Relaxed surfaces of InAgTe2 (P-4m2)

Miller indices refer to the conventional cell with roughly a = 4.5 Å, c = 6.5 Å. A slab's termination, or an adsorbate's site, needn't be the most stable one. Unless it was free, the lattice is the bulk crystal's, which may come from another functional.

A (001) slab (4 Ag, 4 In and 8 Te atoms), relaxed in r2SCAN+rVV10:
16
Lattice="6.3903 0 0 0 6.3903 0 0 0 27.4881" pbc="T T F"
Ag 3.195 0 8.607
Te 5.035 1.84 8.766
Te 1.355 4.55 8.766
In 0 0 10.466
In 3.195 3.195 10.466
Te 1.689 1.506 12.166
Te 4.701 4.885 12.166
Ag 0 3.195 13.483
Ag 3.195 0 14.006
Te 4.885 1.689 15.322
Te 1.506 4.701 15.322
In 0 0 17.022
In 3.195 3.195 17.022
Te 1.84 1.355 18.723
Te 4.55 5.035 18.723
Ag 0 3.195 18.881

A (112) slab (7 Ag, 7 In and 14 Te atoms), relaxed in r2SCAN+rVV10:
28
Lattice="6.3903 0 0 0 9.1466 0 0 0 28.1819" pbc="T T F"
Te 4.872 6.973 6.781
Te 4.665 2.454 7.194
Ag 5.843 0.081 7.929
In 5.982 4.793 7.936
Ag 3.637 7.144 9.211
Te 1.669 0.043 9.53
In 3.165 2.406 9.562
Te 1.81 4.901 9.599
Ag 0.045 4.847 11.732
In 0.069 0.214 11.844
Te 4.872 2.551 11.819
Te 4.804 7.083 11.762
Te 1.64 4.789 14.013
Ag 3.294 2.558 14.091
In 3.2 7.132 14.091
Te 1.64 0.327 14.169
In 0.069 4.903 16.338
Te 4.872 2.565 16.363
Te 4.804 7.18 16.42
Ag 0.045 0.269 16.45
Te 1.81 0.215 18.583
In 3.165 2.71 18.62
Te 1.669 5.074 18.651
Ag 3.637 7.119 18.971
In 5.982 0.324 20.245
Ag 5.843 5.036 20.253
Te 4.665 2.663 20.987
Te 4.872 7.29 21.401

A (100) slab (10 Ag, 10 In and 20 Te atoms), relaxed in r2SCAN+rVV10:
40
Lattice="4.5186 0 0 0 13.0881 0 0 0 36.9932" pbc="T T F"
Te 2.259 1.661 6.766
In 0 1.268 8.369
Te 0 4.628 9.253
Ag 2.259 2.976 9.36
Te 0 11.745 9.535
Ag 2.259 10.39 10.25
In 0 6.204 11.523
Te 2.259 7.961 11.45
Te 2.259 1.654 11.835
In 0 13.055 12.026
Ag 2.259 9.576 13.674
Te 0 4.835 13.991
Ag 2.259 3.267 14.087
Te 0 11.196 14.082
In 0 6.549 16.205
Te 2.259 8.231 16.153
Te 2.259 1.54 16.256
In 0 12.934 16.313
Te 0 4.775 18.393
Ag 2.259 3.166 18.505
Ag 2.259 9.71 18.488
Te 0 11.319 18.6
In 0 6.39 20.68
Te 2.259 8.084 20.738
In 0 0.005 20.788
Te 2.259 1.687 20.841
Te 0 4.652 22.911
Ag 2.259 9.811 22.906
Te 0 11.379 23.002
Ag 2.259 3.032 23.319
In 0 6.511 24.967
Te 2.259 8.198 25.158
Te 2.259 1.417 25.543
In 0 12.748 25.47
Ag 2.259 3.846 26.743
Te 0 5.2 27.458
Ag 2.259 9.52 27.634
Te 0 11.172 27.74
In 0 7.812 28.624
Te 2.259 8.205 30.227

A (311) slab (8 Ag, 8 In and 16 Te atoms), relaxed in r2SCAN+rVV10 with the first 12 atoms held:
32
Lattice="7.9525 0 0 -0.25 12.0355 0 0 0 25.2293" pbc="T T F"
Te 5.236 7.676 10.71
In 2.568 6.839 11.049
Te 3.75 12.02 11.388
Ag 1.159 11.134 11.747
Te 2.669 4.23 12.106
In 0 3.393 12.445
Te 1.183 8.574 12.784
Ag 6.544 7.688 13.143
Te 0.101 0.783 13.502
In 5.135 11.982 13.841
Te 6.568 5.128 14.18
Ag 3.976 4.241 14.539
Te 3.593 11.238 7.236
Te 2.895 1.785 7.812
Ag 1.921 9.375 8.221
Te 1.643 6.717 8.437
In 0.485 1.365 9.154
Te 7.687 10.727 9.278
Ag 7.174 6.203 9.489
In 4.911 10.276 9.634
Te 6.689 3.415 9.884
Ag 3.98 2.554 10.322
Te 5.161 9.355 14.834
In 2.412 8.605 15.341
Te 4.02 1.646 15.547
Ag 1.397 0.655 16.078
In 0.551 4.575 16.151
Te 2.865 6.02 16.406
Ag 6.93 10.202 16.657
Te 1.517 10.237 17.347
In 6.001 0.532 17.568
Te 0.247 2.537 17.862

A (100) slab (3 Ag, 3 In and 6 Te atoms), relaxed in r2SCAN+rVV10 with the first 4 atoms held:
12
Lattice="4.5186 0 0 0 6.5441 0 0 0 25.6966" pbc="T T F"
In 0 0 11.719
Te 2.259 1.683 11.719
Ag 2.259 3.272 13.978
Te 0 4.861 13.978
Te 2.259 1.856 6.765
In 0 0.892 8.141
Ag 2.259 3.073 9.312
Te 0 4.914 9.405
Te 2.259 1.627 16.184
In 0 6.475 16.337
Ag 2.259 3.783 17.85
Te 0 5.043 18.664

A (110) slab (10 Ag, 10 In and 20 Te atoms), relaxed in r2SCAN+rVV10:
40
Lattice="6.3903 0 0 0 13.0881 0 0 0 30.3758" pbc="T T F"
In 4.604 1.975 7.61
Te 1.554 1.183 8.682
Te 4.835 5.006 8.677
Te 2.245 8.702 8.781
Te 4.213 10.687 8.826
Ag 2.681 3.534 9.378
Ag 6.345 3.149 10.147
Ag 0.047 9.675 10.206
In 3.387 6.664 10.454
In 3.026 12.707 10.495
Te 4.786 1.428 11.83
Te 1.622 4.886 11.858
Te 5.01 8.199 12.121
Te 1.411 11.165 12.145
Ag 3.194 3.135 13.348
Ag 3.206 9.662 13.619
In 6.28 12.963 13.641
In 0.079 6.414 13.682
Te 1.58 1.588 15.072
Te 4.796 4.678 15.089
Te 1.615 8.132 15.304
Te 4.79 11.222 15.287
In 3.306 6.419 16.734
In 3.116 12.958 16.694
Ag 6.38 3.118 16.757
Ag 0.001 9.679 17.028
Te 1.784 4.621 18.23
Te 4.576 1.655 18.255
Te 4.8 7.972 18.546
Te 1.573 11.43 18.517
In 6.199 0.12 19.922
In 0.169 6.163 19.881
Ag 3.148 3.131 20.17
Ag 3.24 9.693 20.229
Ag 0.515 10.078 20.998
Te 0.95 2.158 21.595
Te 5.373 4.143 21.55
Te 1.641 7.727 21.694
Te 4.75 11.551 21.698
In 4.982 8.519 22.766

A (311) slab (16 Ag, 16 In and 32 Te atoms), relaxed in r2SCAN+rVV10 with the first 22 atoms held:
64
Lattice="12.0381 0 0 0.3303 15.9016 0 0 0 25.5682" pbc="T T F"
In 6.95 5.242 11.049
In 7.115 13.193 11.049
Te 12.105 3.952 11.388
Te 12.27 11.903 11.388
Ag 11.273 6.561 11.747
Ag 11.438 14.512 11.747
Te 4.339 5.195 12.106
Te 4.504 13.146 12.106
In 3.557 7.88 12.445
In 3.723 15.831 12.445
Te 8.713 6.59 12.784
Te 8.878 14.541 12.784
Ag 7.715 1.249 13.143
Ag 7.88 9.2 13.143
Te 0.946 7.833 13.502
Te 1.112 15.784 13.502
In 12.038 2.568 13.841
In 12.203 10.519 13.841
Te 5.155 1.278 14.18
Te 5.32 9.229 14.18
Ag 4.323 3.887 14.539
Ag 4.488 11.838 14.539
Te 11.431 12.105 7.301
Te 2.251 4.962 7.461
Te 1.976 13.035 7.871
Ag 9.551 13.757 8.286
Te 6.704 6.013 8.393
Te 6.889 14.016 8.416
Ag 9.121 6.908 8.756
In 2.151 7.248 8.756
Te 10.599 0.085 9.197
Te 11.466 7.965 9.266
Ag 5.723 0.44 9.431
Ag 6.488 8.497 9.445
In 1.536 15.294 9.443
In 10.606 10.598 9.637
Te 3.762 9.191 9.905
Te 3.175 1.301 9.977
Ag 2.772 4.366 10.033
Ag 2.804 11.829 10.321
Te 7.298 2.437 10.631
In 10.019 2.372 10.641
Te 7.97 10.464 10.619
Te 9.412 2.606 14.809
Te 9.597 10.532 14.884
In 8.883 13.24 15.299
In 8.685 5.357 15.356
Te 1.695 3.903 15.57
Te 1.849 11.975 15.649
Ag 0.559 6.453 15.943
Ag 0.952 14.743 16.159
In 4.885 15.369 16.213
Te 6.156 4.738 16.426
Te 6.272 13.019 16.413
Ag 10.192 0.804 16.637
In 5.243 7.286 16.718
Ag 8.487 8.786 16.748
In 3.673 10.075 16.722
Te 10.162 6.672 17.195
Te 10.533 14.157 17.304
Te 2.586 7.637 17.518
In 0.501 2.006 17.605
Te 2.872 15.719 17.953
Te 6.201 9.523 18.089

A (311) slab (24 Ag, 24 In and 48 Te atoms), relaxed in r2SCAN+rVV10 with the first 22 atoms held:
96
Lattice="12.0381 0 0 0.3303 15.9016 0 0 0 31.1523" pbc="T T F"
In 12.038 2.568 13.841
In 12.203 10.519 13.841
Te 5.155 1.278 14.18
Te 5.32 9.229 14.18
Ag 4.323 3.887 14.539
Ag 4.488 11.838 14.539
Te 9.427 2.521 14.898
Te 9.592 10.472 14.898
In 8.646 5.207 15.237
In 8.811 13.157 15.237
Te 1.763 3.917 15.576
Te 1.928 11.868 15.576
Ag 0.931 6.526 15.935
Ag 1.096 14.477 15.935
Te 6.035 5.16 16.294
Te 6.2 13.11 16.294
In 5.254 7.845 16.633
In 5.419 15.796 16.633
Te 10.409 6.555 16.972
Te 10.574 14.506 16.972
Ag 9.411 1.214 17.331
Ag 9.576 9.164 17.331
Te 11.368 12.31 7.427
Te 2.293 5.05 7.459
Te 1.9 13.244 7.953
Te 6.862 14.035 8.305
Te 6.738 6.215 8.408
Ag 9.549 14.044 8.448
In 2.178 7.241 8.915
Te 11.491 8.143 8.988
Te 10.519 0.465 9.083
Ag 9.1 6.974 9.336
Ag 5.583 0.376 9.381
Ag 6.516 8.644 9.576
In 1.396 15.484 9.56
In 10.787 10.749 9.77
Ag 2.513 4.311 10.039
Te 3.767 9.243 10.029
Te 3.135 1.365 10.088
Ag 2.771 11.858 10.237
Te 7.041 2.539 10.493
Te 8.102 10.559 10.655
In 7.103 13.23 10.923
In 9.73 2.376 11.005
In 6.564 5.331 11.003
Te 11.939 3.988 11.4
Ag 11.071 6.751 11.429
Ag 11.313 14.756 11.425
Te 0.332 12.125 11.575
Te 4.487 13.105 12.042
Te 3.994 5.241 12.152
In 3.744 15.799 12.521
In 3.438 7.982 12.563
Te 8.552 6.479 12.685
Te 8.835 14.576 12.728
Ag 7.75 1.4 12.963
Ag 7.909 9.176 13.086
Te 0.768 7.818 13.416
Te 1.041 15.753 13.419
Te 2.659 7.745 17.674
Te 2.805 15.717 17.674
In 1.66 2.504 18.022
In 1.798 10.432 17.993
Te 7.003 9.245 18.307
Te 6.806 1.272 18.356
Ag 6.071 11.79 18.769
Ag 6.127 3.957 18.874
Te 11.104 2.48 19.079
Te 11.284 10.371 19.153
In 10.581 13.122 19.419
In 10.477 5.187 19.491
Te 3.487 11.876 19.696
Te 3.465 3.632 19.817
Ag 2.816 6.512 20.161
Ag 2.682 14.573 20.224
Te 7.916 13.151 20.335
Te 7.869 5.274 20.539
In 7.109 7.985 20.843
In 7.16 15.855 20.907
Te 0.145 6.642 21.223
Te 12.149 14.515 21.198
Ag 10.72 1.185 21.55
Ag 11.267 9.414 21.814
In 3.077 10.042 21.753
Te 4.526 7.716 22.01
Te 4.657 15.193 22.048
Ag 6.574 3.44 22.188
In 1.889 4.647 22.236
Ag 8.675 11.426 22.229
In 3.378 1.814 22.41
Te 8.256 1.357 22.726
Te 8.764 8.871 22.867
Te 0.715 2.284 23.148
In 11.059 12.519 23.241
Te 4.364 4.129 23.649
Te 1.142 10.392 23.59

A (113) slab (14 Ag, 14 In and 28 Te atoms), relaxed in r2SCAN+rVV10 with the first 18 atoms held:
56
Lattice="12.0381 0 0 -3.3923 12.3222 0 0 0 27.0108" pbc="T T F"
In 8.811 5.74 11.704
In 7.115 11.901 11.704
Te 0.232 1.721 12.193
Te -1.464 7.882 12.193
Ag 2.792 0.769 12.605
Ag 1.096 6.93 12.605
Te 4.504 2.897 13.016
Te 2.808 9.058 13.016
In 7.115 1.959 13.505
In 5.419 8.12 13.505
Te 8.878 4.101 13.995
Te 7.182 10.262 13.995
Ag -0.6 3.149 14.406
Ag -2.296 9.31 14.406
Te 1.112 5.277 14.818
Te -0.585 11.438 14.818
In 3.723 4.339 15.307
In 2.026 10.5 15.307
Te 1.136 2.34 7.626
Te -0.849 8.091 7.637
Te 3.523 9.381 8.022
Te 5.504 3.14 8.142
Ag 11.967 0.149 8.353
In 1.6 7.612 8.748
In 3.506 1.488 8.866
Te 9.587 4.519 9.309
Te 7.739 10.269 9.483
Ag 7.689 2.59 9.649
Ag 5.454 8.515 9.606
In -1.595 9.493 9.877
In 0.05 3.514 9.993
Ag 4.667 4.183 10.528
Te 2.079 5.458 10.461
Ag 2.982 10.362 10.536
Te 0.314 11.553 10.464
Te 7.848 0.408 11.239
Te 6.128 6.534 11.275
Te 5.641 6.385 15.719
Te 7.267 0.254 15.785
Te 11.359 1.339 16.51
Ag 8.119 5.156 16.485
Ag 6.336 11.259 16.479
Te 9.723 7.566 16.588
In 2.064 0.78 17.003
In 0.364 6.687 17.148
Ag 6.329 2.236 17.378
Ag 5.141 8.411 17.39
Te 2.3 8.739 17.512
Te 3.701 2.915 17.705
In 10.536 3.414 18.196
In 8.855 9.627 18.226
Ag 0.546 10.281 18.672
Te 7.95 3.817 18.859
Te 6.32 10.147 19.003
Te 0.343 5.069 19.36
Te -1.578 11.587 19.417

A (113) slab (20 Ag, 20 In and 40 Te atoms), relaxed in r2SCAN+rVV10 with the first 18 atoms held:
80
Lattice="12.0381 0 0 -3.3923 12.3222 0 0 0 32.4155" pbc="T T F"
Ag -0.6 3.149 14.406
Ag -2.296 9.31 14.406
Te 1.112 5.277 14.818
Te -0.585 11.438 14.818
In 3.723 4.339 15.307
In 2.026 10.5 15.307
Te 7.182 0.32 15.796
Te 5.486 6.481 15.796
Ag 8.046 5.529 16.208
Ag 6.349 11.69 16.208
Te 11.453 1.496 16.619
Te 9.757 7.657 16.619
In 2.026 0.558 17.109
In 0.33 6.719 17.109
Te 3.789 2.7 17.598
Te 2.093 8.861 17.598
Ag 6.349 1.748 18.009
Ag 4.653 7.909 18.009
Te 1.164 2.316 7.61
Te -0.841 8.11 7.671
Te 3.58 9.335 7.986
Te 5.534 3.121 8.125
Ag -0.037 0.14 8.39
In 1.619 7.62 8.742
In 3.534 1.479 8.862
Te 9.618 4.529 9.259
Te 7.756 10.284 9.55
Ag 7.728 2.606 9.64
Ag 5.487 8.505 9.622
In -1.587 9.482 9.933
In 0.073 3.517 9.962
Te 2.116 5.446 10.431
Ag 4.724 4.194 10.509
Ag 3.002 10.353 10.469
Te 0.343 11.54 10.456
Te 7.845 0.406 11.214
Te 6.186 6.523 11.287
In 8.892 5.743 11.668
In 7.089 11.925 11.772
Te 0.246 1.735 12.17
Te -1.395 7.871 12.249
Ag 2.824 0.751 12.575
Ag 1.193 6.917 12.578
Te 4.507 2.91 12.991
Te 2.842 9.103 12.978
In 7.104 1.923 13.483
In 5.414 8.088 13.499
Te 8.867 4.084 13.96
Te 7.178 10.231 14.021
Te 8.086 3.848 18.39
Te 6.378 10.029 18.455
In 10.701 2.918 18.913
In 8.995 9.068 18.94
Te 0.363 5.096 19.438
Te -1.327 11.257 19.425
Ag 2.922 4.105 19.831
Ag 1.203 10.224 19.842
Te 6.31 0.056 20.167
Te 4.647 6.261 20.25
In 7.278 5.334 20.643
In 5.521 11.46 20.742
Te 10.854 1.178 21.118
Te 9.127 7.378 21.21
Ag -0.463 6.049 21.945
Te 1.167 8.447 21.947
Ag -2.102 12.292 21.916
Te 2.906 2.368 21.995
In 3.913 7.91 22.449
In 5.604 1.504 22.492
Ag 10.374 3.218 22.783
Ag 8.15 9.362 22.783
Te 7.532 3.559 22.854
Te 5.534 10.054 23.15
In 2.052 4.425 23.647
In 0.336 10.557 23.59
Ag 5.78 5.068 24.06
Te -2.25 10.925 24.274
Te -0.485 4.906 24.449
Te 2.19 12.223 24.719
Te 3.667 6.37 24.847

A (310) slab (8 Ag, 8 In and 16 Te atoms), relaxed in r2SCAN+rVV10 with the first 12 atoms held:
32
Lattice="6.5441 0 0 0 14.2892 0 0 0 26.5458" pbc="T T F"
Ag 3.272 0 11.487
In 0 7.145 11.487
Te 1.683 5.001 12.201
Te 4.861 12.146 12.201
In 0 2.858 12.916
Ag 3.272 10.002 12.916
Te 1.683 0.714 13.63
Te 4.861 7.859 13.63
Ag 3.272 5.716 14.345
In 0 12.86 14.345
Te 4.861 3.572 15.059
Te 1.683 10.717 15.059
Te 5.327 10.853 7.68
In 5.232 0.439 8.211
Ag 3.387 12.39 8.528
Te 5.112 6.588 9.238
Ag 3.934 9.06 9.167
Te 1.409 13.838 9.49
In 0.088 11.433 10.056
Ag 3.868 4.656 10.579
Te 4.884 2.153 10.827
Te 1.735 9.274 10.783
In 0.002 8.567 15.761
Ag 2.899 1.713 15.895
Te 4.598 13.706 16.317
In 0.528 4.083 16.61
Te 1.814 6.509 16.717
Ag 3.387 11.334 17.152
In 0.274 13.973 17.881
Te 5.459 9.791 18.192
Te 1.6 2.09 18.333
Te 0.941 11.521 19.037

A (310) slab (12 Ag, 12 In and 24 Te atoms), relaxed in r2SCAN+rVV10 with the first 12 atoms held:
48
Lattice="6.5441 0 0 0 14.2892 0 0 0 32.2615" pbc="T T F"
Ag 3.272 5.716 14.345
In 0 12.86 14.345
Te 4.861 3.572 15.059
Te 1.683 10.717 15.059
Ag 3.272 1.429 15.774
In 0 8.574 15.774
Te 1.683 6.43 16.488
Te 4.861 13.575 16.488
In 0 4.287 17.202
Ag 3.272 11.431 17.202
Te 1.683 2.143 17.917
Te 4.861 9.288 17.917
Te 5.437 10.686 7.745
In 5.215 0.184 8.364
Ag 3.377 12.115 8.538
Te 5.016 6.623 9.128
Ag 3.785 9.118 9.184
Te 1.486 13.724 9.458
In 0.106 11.393 10.166
Ag 3.71 4.781 10.546
Te 4.909 2.295 10.644
Te 1.716 9.233 10.914
Ag 3.342 0.183 11.424
In 6.464 7.085 11.398
Te 1.611 4.985 12.239
Te 4.84 12.225 12.214
In 6.5 2.78 12.857
Ag 3.376 10.036 12.963
Te 1.695 0.701 13.641
Te 4.888 7.848 13.652
Ag 3.47 6.979 18.519
In 6.474 0.028 18.597
Te 1.699 12.239 19.379
Te 4.928 4.885 19.485
In 0.041 10.016 19.958
Ag 2.986 2.884 20.271
Te 1.805 7.9 20.59
Te 5.007 0.871 20.85
In 0.149 5.804 21.498
Ag 3.033 13.313 21.602
In 1.095 1.21 21.93
Te 4.683 10.925 21.921
Te 1.876 3.872 22.644
Ag 3.355 8.606 22.781
In 0.354 11.216 23.517
Te 5.476 7.062 23.805
Te 1.717 13.511 24.078
Te 0.992 8.744 24.64

A (214) slab (9 Ag, 9 In and 18 Te atoms), relaxed in r2SCAN+rVV10 with the first 16 atoms held:
36
Lattice="10.104 0 0 4.0416 10.4001 0 0 0 25.2813" pbc="T T F"
Ag 7.073 5.009 10.415
Te 8.083 7.579 10.452
Te 9.094 3.224 11.015
In 8.083 0.594 11.051
Ag 3.031 6.579 11.687
Te 4.042 9.15 11.724
In 4.042 2.165 12.323
Te 5.052 4.794 12.286
Te 6.062 0.32 12.995
Ag 9.094 8.15 12.959
In 10.104 3.735 13.594
Te 11.114 6.365 13.558
Ag 5.052 9.721 14.23
Te 2.021 1.891 14.267
Te 7.073 7.936 14.829
In 6.062 5.306 14.866
Te 5.207 8.969 7.166
Te 6.445 4.514 7.682
In 4.623 6.454 7.999
Te 7.476 0.091 8.332
Ag 5.677 2.114 8.569
Te 12.15 5.945 9.012
In 10.449 8.137 9.199
Te 3.245 1.599 9.668
In 6.031 9.481 9.747
Ag 11.438 3.442 9.79
Te 7.948 3.221 15.363
Ag 6.82 0.464 15.78
In 12.393 6.998 16.057
Te 13.235 9.586 16.184
Ag 3.659 2.648 16.286
In 8.868 8.699 16.833
Ag 9.196 4.895 16.933
Te 4.256 5.205 16.97
Te 4.955 0.815 17.771
Te 10.433 6.835 18.159

A (210) slab (14 Ag, 14 In and 28 Te atoms), relaxed in r2SCAN+rVV10 with the first 20 atoms held:
56
Lattice="12.0381 0 0 4.9232 10.9853 0 0 0 28.5456" pbc="T T F"
Te 11.971 1.962 12.252
In 5.088 3.296 12.252
Te 8.414 7.455 12.252
In 13.569 8.788 12.252
Te 4.307 0.784 13.262
Ag 9.411 2.197 13.262
Te 12.788 6.277 13.262
Ag 5.854 7.69 13.262
In 1.696 1.099 14.273
Te 5.022 5.258 14.273
In 10.177 6.591 14.273
Te 13.502 10.75 14.273
Ag 6.019 0 15.283
Te 9.396 4.08 15.283
Ag 2.462 5.493 15.283
Te 5.838 9.573 15.283
Te 1.629 3.06 16.294
In 6.785 4.394 16.294
Te 10.11 8.553 16.294
In 15.265 9.887 16.294
Te 5.986 1.774 6.705
Te 7.053 6.038 8.029
Te 10.46 1.67 8.266
In 4.245 2.192 8.61
Ag 7.715 1.543 8.765
Ag 7.92 8.387 8.845
Te 10.87 4.564 9.027
Te 7.428 10.98 9.095
In 10.713 7.508 9.493
Ag 4.949 6.433 9.657
In 11.887 0.18 10.133
Te 12.002 9.928 10.198
Te 3.333 4.25 10.263
In 8.375 5.227 10.317
Ag 9.253 9.941 11.05
Ag 12.584 4.461 11.174
Te 4.152 8.578 11.157
Te 7.605 2.74 11.283
Te 6.053 1.876 17.292
Te 14.418 7.349 17.312
Ag 11.074 3.222 17.392
Ag 7.706 9.492 17.425
Te 6.918 6.666 17.981
In 3.471 2.34 18.317
Te 10.269 0.717 18.404
In 11.756 7.609 18.415
Ag 4.38 6.5 18.966
Ag 7.571 0.408 19.074
Te 11.089 5.031 19.541
Te 2.348 0.119 19.604
In 8.356 4.984 19.628
In 4.579 9.381 19.756
Ag 9.724 10.176 19.831
Te 4.129 4.203 20.456
Te 12.022 9.204 20.639
Te 6.677 3.36 21.109

A (210) slab (20 Ag, 20 In and 40 Te atoms), relaxed in r2SCAN+rVV10 with the first 20 atoms held:
80
Lattice="12.0381 0 0 4.9232 10.9853 0 0 0 34.608" pbc="T T F"
Ag 6.019 0 15.283
Te 9.396 4.08 15.283
Ag 2.462 5.493 15.283
Te 5.838 9.573 15.283
Te 1.629 3.06 16.294
In 6.785 4.394 16.294
Te 10.11 8.553 16.294
In 15.265 9.887 16.294
Te 6.003 1.883 17.304
Ag 11.107 3.296 17.304
Te 14.484 7.376 17.304
Ag 7.55 8.788 17.304
Te 10.275 0.863 18.314
In 3.392 2.197 18.314
Te 6.718 6.356 18.314
In 11.873 7.69 18.314
Ag 7.715 1.099 19.325
Te 11.092 5.179 19.325
Ag 4.158 6.591 19.325
Te 7.534 10.671 19.325
Te 5.968 1.859 6.745
Te 7.01 6.052 8.03
Te 10.334 1.611 8.393
In 4.299 2.205 8.732
Ag 7.548 1.59 8.921
Ag 7.763 8.418 8.905
Te 10.824 4.444 8.962
Te 2.439 0.064 9.081
In 10.669 7.458 9.442
Ag 4.978 6.491 9.741
In 8.338 5.084 10.25
Te 11.93 9.936 10.162
In 11.918 0.365 10.319
Te 3.369 4.292 10.349
Ag 12.591 4.552 11.049
Ag 9.191 9.912 10.971
Te 4.078 8.704 11.085
Te 7.5 2.735 11.448
Te 8.483 7.337 12.118
In 13.507 8.886 12.212
Te 12.058 2.166 12.436
In 4.956 3.316 12.474
Ag 5.847 7.845 13.049
Te 4.269 0.682 13.227
Te 12.807 6.314 13.173
Ag 9.47 2.161 13.303
In 1.732 1.074 14.332
Te 5.06 5.416 14.312
In 10.19 6.597 14.263
Te 13.511 10.749 14.317
Te 3.353 4.15 20.302
Te 11.72 9.668 20.273
In 4.917 10.973 20.349
In 8.475 5.515 20.365
Ag 12.821 4.232 21.259
Te 7.738 2.992 21.422
Te 4.241 8.427 21.389
Ag 9.18 9.836 21.377
In 13.585 8.747 22.126
Te 12.037 1.896 22.443
In 5.063 3.358 22.369
Te 8.303 7.465 22.421
Te 12.813 6.248 23.167
Te 4.328 0.768 23.371
Ag 9.643 2.873 23.545
Ag 5.742 7.617 23.653
Te 13.766 10.974 23.908
In 10.287 6.713 24.299
In 1.717 1.05 24.543
Te 4.923 5.102 24.525
Ag 11.263 10.804 24.966
Ag 14.206 5.126 25.311
In 15.273 9.298 25.494
Te 9.139 4.547 25.664
Te 5.95 9.486 25.713
In 6.5 2.765 25.774
Ag 11.594 3.614 25.871
Te 11.064 8.501 26.46
Te 1.887 2.737 26.698
Te 13.636 7.603 26.989

A (201) slab (7 Ag, 7 In and 14 Te atoms), relaxed in r2SCAN+rVV10 with the first 12 atoms held:
28
Lattice="4.5186 0 0 0 13.8462 0 0 0 28.8308" pbc="T T F"
Ag 2.259 0.881 11.471
Te 0 2.383 11.99
In 0 10.897 12.539
Te 2.259 12.488 13.088
Ag 2.259 7.067 13.607
Te 0 8.569 14.125
In 0 3.236 14.675
Te 2.259 4.827 15.224
Ag 2.259 13.252 15.743
Te 0 0.908 16.261
In 0 9.422 16.81
Te 2.259 11.013 17.36
Te 0 4.305 7.561
Ag 2.259 2.907 8.082
Te 2.259 0.225 8.446
Te 0 10.283 9.811
In 0 13.189 9.889
Ag 2.259 8.803 10.145
In 0 4.704 10.248
Te 2.259 6.257 10.991
Ag 2.259 5.273 17.982
Te 0 7.023 18.315
In 0 1.647 19.05
Te 2.259 3.209 19.75
Ag 2.259 11.829 20.049
In 0 8.627 20.54
Te 0 13.254 20.677
Te 2.259 9.531 21.854
